Relaxed point defects in Cu2Al2TeSe3 (C2)

Each is one defect in a periodic cell, named by the atoms that it adds and removes. Nearby atoms may have rearranged, and its site needn't be the most stable one. Unless it was free, the lattice is the bulk crystal's, which may come from another functional.

One Se vacancy (Al12Cu12Se17Te6, charge +2), loosely relaxed in r2SCAN:
47
Lattice="-3.7512 8.5601 -5.1257 3.7512 8.5601 5.1257 5.0856 0 -10.2283" pbc="T T T"
Cu 0.35 8.101 -10.684
Te 5.016 12.769 -10.305
Te 5.117 1.59 -10.168
Te 4.878 7.212 -10.228
Cu 3.179 5.436 -9.489
Al 5.379 4.017 -9.23
Cu 3.183 11.731 -8.961
Se 1.343 7.049 -8.855
Al 5.658 14.302 -8.269
Al 5.768 8.684 -8.229
Se 3.802 15.748 -7.694
Se 3.821 9.953 -7.611
Se 3.86 4.367 -7.446
Al 1.903 3.015 -7.093
Al 1.872 8.647 -7.111
Al 1.873 14.434 -7.042
Se 6.376 7.287 -6.368
Se 0.057 10.063 -6.438
Se 6.322 12.859 -6.447
Se 0.035 4.35 -6.322
Cu -1.793 8.67 -5.867
Cu 4.47 11.427 -5.811
Cu 4.581 5.838 -5.697
Te 2.602 1.475 -5.111
Te 2.512 12.861 -5.065
Te 2.538 7.206 -5.035
Cu 6.906 8.638 -4.395
Cu 0.584 11.313 -4.44
Cu 0.503 5.823 -4.333
Se -1.432 7.23 -3.919
Se 4.988 4.445 -3.751
Se 5.12 10.157 -3.83
Al 3.191 2.988 -3.098
Al 3.294 8.821 -3.11
Al 3.148 14.35 -3.032
Se 1.224 4.302 -2.569
Se 1.258 9.945 -2.551
Al 0.392 7.699 -2.483
Se 1.277 15.78 -2.525
Al -0.68 2.882 -2.067
Al -0.652 14.439 -2.004
Se 3.752 7.276 -1.286
Cu 1.824 5.806 -0.724
Cu 1.98 11.365 -0.692
Cu 4.383 8.541 0.691
Se 2.608 4.459 1.223
Se 2.511 10.009 1.233

One Se vacancy (Al12Cu12Se17Te6, charge -2), loosely relaxed in r2SCAN:
47
Lattice="-3.7512 8.5601 -5.1257 3.7512 8.5601 5.1257 5.0856 0 -10.2283" pbc="T T T"
Se 2.622 4.375 -11.489
Se 2.604 10.053 -11.543
Cu 0.753 8.598 -10.882
Te 5.045 12.886 -10.247
Te 4.955 7.006 -10.089
Te 5.07 1.697 -9.991
Cu 3.065 11.382 -9.564
Se 1.296 7.195 -8.936
Cu 3.24 5.073 -8.72
Al 5.728 8.664 -8.218
Al 5.722 14.359 -8.21
Al 5.603 3.513 -7.889
Se 3.814 10.052 -7.677
Se 3.814 15.752 -7.674
Al 1.983 3.455 -7.484
Al 1.899 8.663 -7.137
Al 1.905 14.363 -7.143
Cu 4.5 5.154 -6.526
Se 6.354 7.216 -6.406
Se 0.036 10.062 -6.448
Cu 4.561 11.391 -5.793
Cu -1.872 8.679 -5.687
Te 2.555 1.683 -5.36
Te 2.664 6.998 -5.265
Te 2.578 12.886 -5.104
Cu 0.574 5.698 -4.495
Cu 6.886 8.609 -4.454
Cu 0.639 11.353 -4.431
Se 5.008 4.374 -3.867
Se -1.257 7.196 -3.815
Se 4.996 10.026 -3.825
Se -1.107 12.938 -3.821
Al 3.174 2.963 -3.187
Al 3.206 8.584 -3.205
Al 3.14 14.465 -3.078
Se 1.269 4.333 -2.564
Se 1.265 9.905 -2.564
Se 1.275 15.923 -2.56
Al -0.592 14.466 -2.045
Al -0.639 2.964 -1.945
Al -0.688 8.601 -1.92
Se 3.793 7.192 -1.307
Se 3.642 12.93 -1.303
Cu 1.895 11.348 -0.694
Cu 1.956 5.701 -0.63
Cu 4.411 8.671 0.567
Se 2.503 10.06 1.316

One Se vacancy (Al12Cu12Se17Te6, charge +1, atomic moments summing to 0.5 μB), relaxed in r2SCAN:
47
Lattice="-3.7512 8.5601 -5.1257 3.7512 8.5601 5.1257 5.0856 0 -10.2283" pbc="T T T"
Cu 0.316 8.088 -10.691
Te 5.03 12.783 -10.293
Te 4.851 7.22 -10.161
Cu 3.149 5.441 -9.468
Al 5.365 4.101 -9.293
Cu 3.177 11.764 -8.966
Se 1.323 7.055 -8.86
Al 5.7 14.329 -8.277
Al 5.749 8.67 -8.204
Se 3.816 15.749 -7.709
Se 3.821 9.99 -7.613
Se 3.861 4.325 -7.454
Al 1.89 2.998 -7.114
Al 1.893 8.654 -7.122
Al 1.881 14.458 -7.043
Se 0.061 10.053 -6.438
Se 6.33 12.86 -6.447
Se 0.029 4.331 -6.345
Se 6.396 7.288 -6.343
Cu -1.779 8.635 -5.831
Cu 4.483 11.429 -5.79
Cu 4.594 5.826 -5.734
Te 2.592 1.479 -5.109
Te 2.552 7.195 -5.102
Te 2.516 12.872 -5.077
Cu 0.502 5.813 -4.389
Cu 6.929 8.672 -4.392
Cu 0.583 11.326 -4.442
Se -1.409 7.25 -3.872
Se 5.081 10.115 -3.822
Se 4.974 4.457 -3.748
Al 3.183 2.983 -3.088
Al 3.207 8.788 -3.115
Al 3.141 14.348 -3.031
Se 1.221 4.299 -2.587
Al 0.548 7.602 -2.462
Se 1.222 9.985 -2.549
Se 1.279 15.786 -2.521
Al -0.668 2.873 -2.063
Al -0.645 14.44 -2.003
Se 3.753 7.264 -1.281
Cu 1.801 5.797 -0.705
Cu 1.974 11.35 -0.703
Te 0.058 1.621 0.079
Cu 4.368 8.54 0.687
Se 2.61 4.451 1.242
Se 2.491 10.003 1.243

One Se vacancy (Al12Cu12Se17Te6, charge -1, atomic moments summing to 0.6 μB), loosely relaxed in r2SCAN:
47
Lattice="-3.7512 8.5601 -5.1257 3.7512 8.5601 5.1257 5.0856 0 -10.2283" pbc="T T T"
Se 2.619 4.369 -11.462
Se 2.566 10.106 -11.55
Cu 0.775 8.574 -10.878
Te 4.953 7.032 -10.115
Te 5.056 1.653 -10.021
Cu 3.095 11.395 -9.564
Se 1.333 7.144 -8.938
Cu 3.299 5.105 -8.727
Al 5.721 8.659 -8.215
Al 5.729 14.366 -8.191
Al 5.542 3.458 -7.972
Se 3.812 10.051 -7.677
Se 3.815 15.749 -7.674
Al 2.051 3.405 -7.385
Al 1.898 14.371 -7.166
Al 1.901 8.659 -7.144
Cu 4.44 5.182 -6.508
Se 6.313 7.161 -6.408
Se 0.034 10.054 -6.45
Cu 4.533 11.402 -5.793
Cu -1.857 8.66 -5.694
Te 2.568 1.641 -5.327
Te 2.663 7.035 -5.237
Te 2.531 12.883 -5.115
Cu 0.581 5.711 -4.484
Cu 6.862 8.581 -4.46
Cu 0.582 11.363 -4.422
Se 5.011 4.37 -3.898
Se -1.254 7.203 -3.81
Se 5.039 10.085 -3.814
Al 3.177 2.967 -3.178
Al 3.227 8.634 -3.182
Al 3.138 14.456 -3.099
Se 1.268 4.333 -2.566
Se 1.264 9.934 -2.563
Se 1.275 15.907 -2.561
Al -0.643 2.964 -1.953
Al -0.589 14.456 -2.03
Al -0.707 8.644 -1.94
Se 3.79 7.199 -1.315
Se 3.717 12.936 -1.317
Cu 1.952 11.359 -0.704
Cu 1.951 5.713 -0.645
Te 0.006 12.881 -0.013
Cu 4.394 8.65 0.573
Se 2.569 4.384 1.315
Se 2.505 10.049 1.319

One Te vacancy (Al12Cu12Se18Te5, charge +2), relaxed in r2SCAN:
47
Lattice="-3.7512 8.5601 -5.1257 3.7512 8.5601 5.1257 5.0856 0 -10.2283" pbc="T T T"
Se 2.527 9.929 -11.591
Cu 0.714 8.502 -10.823
Cu 3.083 5.758 -9.713
Cu 3.054 11.411 -9.748
Se 1.3 7.188 -8.909
Al 5.643 8.73 -8.221
Al 5.646 14.467 -8.212
Se 3.745 4.288 -7.878
Se 3.748 10.095 -7.733
Se 3.785 15.838 -7.661
Al 5.916 3.534 -7.325
Al 1.892 2.954 -7.123
Al 1.901 8.666 -7.085
Al 1.913 14.408 -7.122
Se 6.323 12.908 -6.504
Se 0.044 4.348 -6.412
Se 6.329 7.202 -6.447
Se 0.064 10.093 -6.357
Cu 4.581 5.512 -5.948
Cu -1.361 8.278 -5.871
Cu 4.485 11.415 -5.864
Te 2.543 1.474 -5.116
Te 2.543 7.055 -5.115
Te 2.544 12.887 -5.116
Cu 6.449 8.279 -4.36
Cu 0.605 11.414 -4.364
Cu 0.505 5.513 -4.281
Se 5.023 10.092 -3.872
Se 5.044 4.348 -3.817
Se -1.242 7.203 -3.783
Se -1.235 12.908 -3.727
Al 3.196 2.953 -3.107
Al 3.185 8.665 -3.145
Al 3.174 14.408 -3.109
Al -0.831 3.537 -2.911
Se 1.302 15.837 -2.569
Se 1.341 10.096 -2.494
Se 1.343 4.286 -2.352
Al -0.553 8.73 -2.009
Al -0.559 14.467 -2.018
Se 3.787 7.187 -1.32
Cu 2.003 5.758 -0.517
Cu 2.034 11.413 -0.475
Te 0 7.191 0.001
Te 0 12.911 0
Cu 4.375 8.501 0.594
Se 2.563 9.928 1.364

One Te vacancy (Al12Cu12Se18Te5, charge -2), loosely relaxed in r2SCAN:
47
Lattice="-3.7512 8.5601 -5.1257 3.7512 8.5601 5.1257 5.0856 0 -10.2283" pbc="T T T"
Se 2.613 4.309 -11.559
Se 2.64 10.025 -11.415
Cu 0.783 8.508 -10.934
Cu 3.099 5.607 -9.548
Cu 3.119 11.406 -9.473
Se 1.284 7.176 -8.912
Al 5.806 2.504 -8.471
Al 5.729 8.663 -8.236
Al 5.741 14.387 -8.188
Se 3.965 4.18 -7.766
Se 3.835 15.8 -7.761
Se 3.776 10.003 -7.602
Al 1.974 3 -7.157
Al 1.815 8.668 -7.07
Al 1.968 14.421 -7.143
Se 0.079 4.357 -6.427
Se 6.425 7.304 -6.36
Se -0.122 10.034 -6.385
Cu 4.602 5.68 -5.905
Cu 4.544 11.42 -5.756
Cu -2.559 9.58 -5.172
Te 2.543 1.46 -5.116
Te 2.544 7.076 -5.113
Cu 7.597 9.568 -5.089
Te 2.545 12.885 -5.111
Cu 0.545 11.415 -4.474
Cu 0.484 5.681 -4.319
Se -1.342 7.305 -3.868
Se 5.012 4.356 -3.8
Se 5.208 10.035 -3.843
Al 3.274 8.666 -3.158
Al 3.118 2.998 -3.073
Al 3.123 14.425 -3.082
Se 1.314 10.002 -2.626
Se 1.128 4.18 -2.462
Se 1.254 15.806 -2.464
Al -0.64 8.661 -1.993
Al -0.65 14.391 -2.037
Al -0.711 2.501 -1.763
Se 3.807 7.175 -1.317
Cu 1.971 11.408 -0.76
Cu 1.993 5.607 -0.678
Te 0.002 7.108 -0.001
Te 0.002 12.865 0
Cu 4.305 8.507 0.707
Se 2.448 10.026 1.183
Se 2.482 4.311 1.333

One Te vacancy (Al12Cu12Se18Te5, charge +1, atomic moments summing to 0.5 μB), relaxed in r2SCAN:
47
Lattice="-3.7512 8.5601 -5.1257 3.7512 8.5601 5.1257 5.0856 0 -10.2283" pbc="T T T"
Se 2.52 9.922 -11.635
Cu 0.718 8.509 -10.83
Cu 3.035 11.42 -9.785
Cu 3.085 5.735 -9.697
Se 1.303 7.189 -8.916
Al 5.653 8.731 -8.238
Al 5.655 14.44 -8.186
Se 3.772 4.277 -7.864
Se 3.742 10.091 -7.755
Se 3.781 15.816 -7.655
Al 1.925 2.968 -7.142
Al 6 3.662 -7.136
Al 1.905 8.665 -7.091
Al 1.899 14.398 -7.114
Se 6.339 7.214 -6.46
Se 6.306 12.888 -6.485
Se 0.069 4.342 -6.434
Se 0.06 10.075 -6.359
Cu 4.593 5.54 -5.933
Cu -1.37 8.259 -5.872
Cu 4.477 11.392 -5.863
Te 2.544 1.479 -5.114
Te 2.544 7.064 -5.115
Te 2.543 12.876 -5.115
Cu 6.458 8.26 -4.358
Cu 0.611 11.392 -4.366
Cu 0.495 5.541 -4.297
Se 5.028 10.075 -3.87
Se 5.019 4.342 -3.796
Se -1.252 7.214 -3.77
Se -1.219 12.888 -3.744
Al 3.162 2.968 -3.087
Al -0.913 3.662 -3.094
Al 3.183 8.665 -3.139
Al 3.188 14.397 -3.116
Se 1.307 15.816 -2.575
Se 1.346 10.091 -2.473
Se 1.315 4.276 -2.366
Al -0.565 8.732 -1.992
Al -0.568 14.44 -2.043
Se 3.785 7.189 -1.314
Cu 2.003 5.734 -0.532
Cu 2.053 11.42 -0.442
Te 0.001 7.174 0
Te 0.001 12.907 0
Cu 4.37 8.509 0.6
Se 2.568 9.922 1.407

One Te vacancy (Al12Cu12Se18Te5, charge -1, atomic moments summing to 0.6 μB), loosely relaxed in r2SCAN:
47
Lattice="-3.7512 8.5601 -5.1257 3.7512 8.5601 5.1257 5.0856 0 -10.2283" pbc="T T T"
Se 2.64 4.271 -11.521
Se 2.626 10.019 -11.511
Cu 0.782 8.509 -10.932
Cu 3.092 5.635 -9.534
Cu 3.093 11.38 -9.527
Se 1.264 7.177 -8.913
Al 5.723 2.569 -8.49
Al 5.695 8.658 -8.224
Al 5.771 14.354 -8.193
Se 3.957 4.222 -7.742
Se 3.871 15.771 -7.75
Se 3.731 9.999 -7.628
Al 1.976 3.01 -7.142
Al 1.776 8.657 -7.063
Al 1.982 14.406 -7.143
Se 0.07 4.348 -6.425
Se -0.18 10.048 -6.37
Se 6.442 7.335 -6.338
Cu 4.615 5.712 -5.865
Cu 4.539 11.379 -5.777
Cu -2.579 9.61 -5.34
Te 2.545 1.458 -5.114
Te 2.543 7.087 -5.115
Te 2.545 12.862 -5.115
Cu 7.619 9.565 -4.92
Cu 0.552 11.383 -4.45
Cu 0.475 5.709 -4.361
Se -1.352 7.327 -3.887
Se 5.262 10.045 -3.856
Se 5.02 4.349 -3.805
Al 3.307 8.656 -3.165
Al 3.114 3.011 -3.086
Al 3.109 14.405 -3.087
Se 1.355 9.999 -2.6
Se 1.134 4.221 -2.485
Se 1.222 15.774 -2.48
Al -0.609 8.656 -2.006
Al -0.676 14.361 -2.03
Al -0.627 2.559 -1.738
Se 3.826 7.176 -1.316
Cu 1.998 5.636 -0.695
Cu 1.996 11.381 -0.701
Te 0.002 7.116 0
Te 0.001 12.833 0.001
Cu 4.308 8.51 0.703
Se 2.455 4.281 1.297
Se 2.462 10.018 1.28

One Al vacancy (Al11Cu12Se18Te6, charge -3), relaxed in r2SCAN:
47
Lattice="-3.7512 8.5601 -5.1257 3.7512 8.5601 5.1257 5.0856 0 -10.2283" pbc="T T T"
Se 2.616 4.366 -11.569
Se 2.55 10.087 -11.6
Cu 0.843 8.581 -10.926
Te 5.029 12.902 -10.254
Te 5.136 1.635 -10.053
Cu 3.104 11.291 -9.623
Cu 3.085 5.648 -9.483
Se 1.277 7.229 -8.924
Al 5.732 14.402 -8.253
Al 5.733 8.638 -8.231
Se 3.844 4.261 -7.721
Se 3.84 10.036 -7.658
Se 3.815 15.771 -7.697
Al 1.949 3.112 -7.133
Al 1.897 8.711 -7.117
Al 1.921 14.399 -7.147
Se 6.34 7.177 -6.418
Se 0.049 10.09 -6.408
Cu 4.461 5.631 -5.887
Cu -1.882 8.644 -5.753
Cu 4.575 11.406 -5.778
Te 2.539 1.482 -5.143
Te 2.549 7.177 -5.109
Te 2.589 12.889 -5.125
Cu 6.958 8.615 -4.525
Cu 0.548 5.704 -4.438
Cu 0.552 11.493 -4.401
Se 5.055 4.344 -3.826
Se -1.246 7.238 -3.8
Se 5.061 10.078 -3.777
Al 3.175 2.988 -3.12
Al 3.178 8.733 -3.112
Al 3.171 14.422 -3.093
Se 1.262 4.331 -2.562
Se 1.233 10.021 -2.558
Se 1.291 15.794 -2.525
Al -0.64 14.36 -2.148
Al -0.6 2.87 -1.918
Al -0.747 8.721 -1.897
Se 3.81 7.221 -1.321
Se 3.724 12.914 -1.282
Cu 1.902 11.394 -0.678
Cu 2.059 5.648 -0.624
Te 0.021 7.1 0.003
Cu 4.326 8.558 0.689
Se 2.475 4.335 1.31
Se 2.48 10.057 1.289

One Al vacancy (Al11Cu12Se18Te6, charge -2, atomic moments summing to 0.8 μB), loosely relaxed in r2SCAN:
47
Lattice="-3.7512 8.5601 -5.1257 3.7512 8.5601 5.1257 5.0856 0 -10.2283" pbc="T T T"
Se 2.597 4.369 -11.553
Se 2.567 10.092 -11.605
Cu 0.859 8.6 -10.917
Te 5.049 12.881 -10.253
Te 5.104 1.589 -10.061
Cu 3.098 11.301 -9.618
Cu 3.079 5.681 -9.489
Se 1.274 7.228 -8.932
Al 5.723 14.387 -8.254
Al 5.727 8.654 -8.229
Se 3.834 4.276 -7.752
Se 3.826 10.04 -7.658
Se 3.821 15.768 -7.681
Al 1.944 3.078 -7.146
Al 1.902 8.695 -7.116
Al 1.919 14.402 -7.138
Se -0.003 4.352 -6.415
Se 6.359 7.185 -6.423
Se 0.049 10.081 -6.409
Cu 4.49 5.63 -5.901
Cu 4.554 11.409 -5.78
Cu -1.863 8.633 -5.744
Te 2.541 1.48 -5.139
Te 2.55 7.143 -5.121
Te 2.576 12.895 -5.111
Cu 6.93 8.592 -4.506
Cu 0.54 5.702 -4.439
Cu 0.556 11.488 -4.414
Se 5.048 4.349 -3.82
Se -1.256 7.227 -3.799
Se 5.035 10.062 -3.797
Al 3.168 2.99 -3.119
Al 3.167 8.707 -3.115
Al 3.169 14.423 -3.086
Se 1.262 4.344 -2.551
Se 1.248 10.035 -2.564
Se 1.286 15.808 -2.521
Al -0.624 14.347 -2.133
Al -0.612 2.912 -1.918
Al -0.729 8.725 -1.915
Se 3.813 7.224 -1.313
Cu 1.93 11.385 -0.672
Cu 2.052 5.673 -0.626
Te 0.017 7.127 -0.001
Cu 4.327 8.566 0.689
Se 2.49 4.351 1.29
Se 2.492 10.061 1.323

One interstitial Se atom (Al12Cu12Se19Te6, charge -2), loosely relaxed in r2SCAN:
49
Lattice="-3.7512 8.5601 -5.1257 3.7512 8.5601 5.1257 5.0856 0 -10.2283" pbc="T T T"
Se 2.661 4.317 -11.576
Se 2.536 10.139 -11.448
Cu 0.796 8.515 -10.829
Te 4.907 7.224 -10.199
Cu 3.027 5.623 -9.531
Cu 3.035 11.575 -9.503
Se 1.202 7.072 -8.896
Al 5.975 14.377 -8.261
Al 5.667 2.991 -8.167
Al 5.691 8.724 -8.235
Se 3.748 10.059 -7.719
Se 3.757 4.317 -7.641
Se 4.175 15.669 -7.623
Al 1.85 8.637 -7.172
Al 1.799 2.994 -7.012
Se 6.359 7.169 -6.507
Se 0.065 10.096 -6.476
Cu 4.231 11.818 -6.172
Se 0.065 4.483 -6.06
Cu 4.457 5.775 -5.856
Cu -1.718 8.505 -5.926
Te 2.201 13.285 -5.535
Te 2.557 7.323 -5.091
Te 2.55 1.451 -5.037
Cu 7.326 8.221 -4.598
Cu 0.555 11.556 -4.564
Cu 0.671 5.865 -4.247
Se 4.994 4.576 -3.839
Se -1.148 7.355 -3.822
Se 4.175 11.52 -3.787
Se 5.494 8.785 -3.194
Al 3.261 13.882 -3.193
Al 3.231 3.087 -3.124
Al 3.149 8.953 -3.082
Se 1.163 10.236 -2.58
Se 1.393 15.596 -2.596
Se 1.282 4.359 -2.481
Al 5.435 6.535 -2.243
Al -0.591 2.937 -2.008
Al -0.674 8.815 -1.964
Al -0.576 14.403 -2.03
Se 3.342 7.305 -1.204
Cu 2.012 11.45 -0.632
Cu 1.76 5.681 -0.52
Te 0.116 1.466 -0.01
Te 0.014 12.897 0.017
Cu 4.319 8.438 0.706
Se 2.514 10.03 1.318
Se 2.43 4.346 1.351

One interstitial Se atom (Al12Cu12Se19Te6, charge -1, atomic moments summing to 0.7 μB), loosely relaxed in r2SCAN:
49
Lattice="-3.7512 8.5601 -5.1257 3.7512 8.5601 5.1257 5.0856 0 -10.2283" pbc="T T T"
Se 2.674 4.364 -11.584
Se 2.546 10.134 -11.444
Cu 0.775 8.555 -10.823
Te 4.952 7.217 -10.203
Cu 3.044 5.663 -9.53
Cu 3.029 11.584 -9.506
Se 1.217 7.112 -8.905
Al 5.949 14.389 -8.284
Al 5.67 2.972 -8.167
Al 5.702 8.731 -8.24
Se 3.773 4.328 -7.661
Se 3.751 10.068 -7.732
Se 4.146 15.716 -7.622
Al 1.848 8.664 -7.158
Al 1.81 3.03 -7.059
Se 6.343 7.167 -6.506
Se 0.058 10.107 -6.464
Cu 4.295 11.788 -6.174
Se 0.046 4.466 -6.11
Cu -1.727 8.531 -5.908
Cu 4.467 5.744 -5.849
Te 2.252 13.238 -5.463
Te 2.544 1.497 -5.053
Te 2.537 7.259 -5.116
Cu 7.247 8.238 -4.588
Cu 0.573 11.53 -4.534
Cu 0.621 5.833 -4.266
Se 4.183 11.475 -3.86
Se 5.012 4.581 -3.809
Se -1.166 7.36 -3.826
Se 5.446 8.878 -3.19
Al 3.224 3.095 -3.115
Al 3.091 8.763 -3.05
Al 3.229 14.021 -3.147
Se 1.201 10.182 -2.574
Se 1.363 15.646 -2.589
Se 1.272 4.365 -2.49
Al 5.508 6.52 -2.247
Al -0.598 2.948 -2.013
Al -0.669 8.803 -1.958
Al -0.587 14.403 -2.031
Se 3.421 7.205 -1.155
Cu 2.003 11.434 -0.645
Cu 1.776 5.635 -0.51
Te 0.082 1.462 -0.012
Te 0.012 12.894 0.006
Cu 4.329 8.481 0.698
Se 2.513 10.044 1.312
Se 2.449 4.316 1.362

One interstitial Te atom (Al12Cu12Se18Te7, charge -2), loosely relaxed in r2SCAN:
49
Lattice="-3.7512 8.5601 -5.1257 3.7512 8.5601 5.1257 5.0856 0 -10.2283" pbc="T T T"
Se 2.616 4.313 -11.647
Se 2.658 10.031 -11.644
Cu 0.419 9.055 -11.536
Te 4.857 12.885 -10.214
Cu 3.569 5.313 -9.698
Cu 2.968 11.281 -9.55
Te 0.534 8.555 -9.003
Al 5.993 2.977 -8.325
Se 1.69 5.739 -8.323
Al 5.674 14.387 -8.267
Al 5.65 8.676 -8.176
Se 3.722 15.707 -7.767
Se 4.167 4.178 -7.628
Se 3.792 10.071 -7.637
Al 1.586 3.563 -7.393
Al 1.819 14.317 -7.183
Al 1.842 8.845 -6.871
Se 6.259 7.274 -6.327
Se 0.005 10.224 -6.048
Cu 4.474 11.507 -5.856
Cu 4.539 5.634 -5.761
Cu -1.756 8.573 -5.777
Te 2.158 1.834 -5.544
Te 2.521 7.105 -5.069
Te 2.53 12.99 -5.115
Cu 0.517 5.547 -4.448
Cu 6.787 8.712 -4.372
Cu 0.648 11.565 -4.215
Se 4.951 10.215 -3.879
Se 4.925 4.216 -3.796
Se -1.267 7.147 -3.835
Al 3.238 2.502 -3.208
Al 3.195 8.734 -3.147
Al 3.103 14.57 -3.07
Se 1.362 4.176 -2.615
Se 1.136 15.9 -2.571
Se 1.253 10.013 -2.498
Al -0.599 2.961 -2.058
Al -0.625 8.604 -2.031
Al -0.71 14.503 -1.959
Se 3.793 7.217 -1.359
Se 3.265 12.946 -1.199
Cu 1.99 5.659 -0.826
Cu 1.686 11.32 -0.525
Te 0.002 1.467 -0.016
Te 0.061 7.151 -0.012
Cu 4.291 8.645 0.569
Se 2.601 4.527 1.272
Se 2.414 10.013 1.333

One interstitial Te atom (Al12Cu12Se18Te7, charge -1, atomic moments summing to 0.6 μB), loosely relaxed in r2SCAN:
49
Lattice="-3.7512 8.5601 -5.1257 3.7512 8.5601 5.1257 5.0856 0 -10.2283" pbc="T T T"
Se 2.709 10.095 -11.617
Cu 0.56 9.066 -11.523
Te 5.056 7.155 -10.214
Te 4.901 12.895 -10.216
Cu 3.581 5.201 -9.666
Cu 2.98 11.373 -9.529
Te 0.683 8.063 -9.205
Al 5.992 2.96 -8.343
Se 1.725 5.632 -8.257
Al 5.673 14.415 -8.265
Al 5.629 8.683 -8.19
Se 3.733 15.772 -7.792
Se 3.778 10.103 -7.653
Se 4.176 4.134 -7.555
Al 1.699 3.436 -7.242
Al 1.802 8.87 -7.052
Al 1.849 14.417 -7.126
Se 6.324 12.873 -6.517
Se 6.26 7.274 -6.356
Se -0.065 10.219 -6.293
Cu 4.507 5.71 -5.766
Cu -1.801 8.567 -5.843
Cu 4.477 11.445 -5.797
Te 2.33 1.741 -5.278
Te 2.477 7.192 -5.147
Te 2.517 12.932 -5.136
Cu 0.475 5.673 -4.509
Cu 6.781 8.708 -4.436
Cu 0.585 11.486 -4.367
Se -1.304 7.212 -3.854
Se 4.963 4.359 -3.788
Se 4.992 10.204 -3.791
Al 3.174 8.75 -3.167
Al 3.1 2.993 -3.111
Al 3.096 14.358 -3.013
Se 1.217 4.391 -2.575
Se 1.222 10.026 -2.565
Se 1.175 15.792 -2.56
Al -0.651 2.973 -2.068
Al -0.627 8.612 -2.026
Al -0.722 14.475 -1.974
Se 3.783 7.279 -1.339
Se 3.341 12.804 -1.112
Cu 1.979 5.774 -0.737
Cu 1.668 11.243 -0.539
Te -0.004 1.48 -0.046
Cu 4.324 8.604 0.65
Se 2.592 4.502 1.245
Se 2.429 9.983 1.333

One interstitial Al atom (Al13Cu12Se18Te6, charge +3), relaxed in r2SCAN:
49
Lattice="-3.7512 8.5601 -5.1257 3.7512 8.5601 5.1257 5.0856 0 -10.2283" pbc="T T T"
Se 2.597 4.364 -11.522
Se 2.57 10.059 -11.543
Cu 0.749 8.568 -10.961
Te 4.985 12.91 -10.237
Cu 3.138 5.687 -9.552
Cu 3.037 11.37 -9.578
Se 1.433 7.334 -8.975
Al 5.677 8.758 -8.265
Al 5.686 2.929 -8.239
Al 5.766 14.428 -8.175
Se 3.817 4.339 -7.673
Se 3.818 10.14 -7.673
Se 3.818 15.734 -7.673
Al 1.871 14.427 -7.171
Al 1.949 2.926 -7.108
Al 1.959 8.758 -7.079
Se 0.035 4.406 -6.457
Se 6.203 7.331 -6.371
Se 0.041 10.082 -6.412
Cu 4.498 5.685 -5.793
Cu -1.75 8.513 -5.836
Cu 4.599 11.37 -5.768
Te 2.528 1.425 -5.078
Te 2.519 7.152 -5.123
Te 2.654 12.912 -5.108
Cu 0.63 11.408 -4.486
Cu 0.54 5.705 -4.415
Cu 6.885 8.566 -4.385
Se 5.039 4.363 -3.824
Se -1.25 7.218 -3.836
Se 5.064 10.057 -3.804
Al 3.406 14.547 -3.173
Al 3.173 3.003 -3.121
Al 3.247 8.647 -3.14
Se 1.275 4.358 -2.559
Se 1.275 10.002 -2.559
Al 1.279 12.754 -2.556
Se 1.275 15.627 -2.558
Al -0.623 3.002 -1.995
Al -0.698 8.649 -1.977
Al -0.855 14.545 -1.946
Se 3.801 7.216 -1.281
Cu 2.01 5.706 -0.706
Cu 1.918 11.4 -0.629
Te 0.022 1.424 -0.037
Te 0.032 7.153 0.006
Cu 4.302 8.509 0.722
Se 2.515 4.408 1.336
Se 2.511 10.08 1.297

One interstitial Al atom (Al13Cu12Se18Te6, charge +2, atomic moments summing to 0.6 μB), loosely relaxed in r2SCAN:
49
Lattice="-3.7512 8.5601 -5.1257 3.7512 8.5601 5.1257 5.0856 0 -10.2283" pbc="T T T"
Se 2.6 4.371 -11.517
Se 2.569 10.079 -11.527
Cu 0.771 8.558 -10.929
Te 4.999 12.903 -10.189
Cu 3.123 5.705 -9.55
Cu 3.044 11.378 -9.541
Se 1.342 7.255 -8.955
Al 5.69 2.973 -8.225
Al 5.699 8.71 -8.227
Al 5.748 14.429 -8.172
Se 3.818 4.368 -7.672
Se 3.818 10.085 -7.673
Se 3.819 15.766 -7.672
Al 1.888 14.43 -7.174
Al 1.945 2.971 -7.121
Al 1.937 8.711 -7.119
Se 0.043 10.063 -6.465
Se 0.045 4.379 -6.437
Se 6.295 7.254 -6.39
Cu 4.514 5.704 -5.794
Cu -1.758 8.586 -5.78
Cu 4.591 11.378 -5.803
Te 2.635 12.904 -5.158
Te 2.549 1.459 -5.119
Te 2.523 7.154 -5.126
Cu 0.624 11.37 -4.561
Cu 0.539 5.705 -4.42
Cu 6.868 8.557 -4.415
Se 5.036 4.371 -3.828
Se -1.254 7.223 -3.825
Se 5.068 10.078 -3.819
Al 3.267 8.652 -3.154
Al 3.17 3.009 -3.14
Al 3.219 14.525 -3.132
Se 1.275 4.361 -2.559
Se 1.275 9.97 -2.559
Al 1.277 12.578 -2.558
Se 1.276 15.863 -2.559
Al -0.62 3.009 -1.977
Al -0.717 8.652 -1.964
Al -0.668 14.524 -1.988
Se 3.805 7.224 -1.293
Cu 2.011 5.704 -0.699
Cu 1.924 11.368 -0.555
Te 0.003 1.46 0.002
Te 0.028 7.154 0.008
Cu 4.31 8.586 0.663
Se 2.504 4.379 1.317
Se 2.507 10.062 1.348
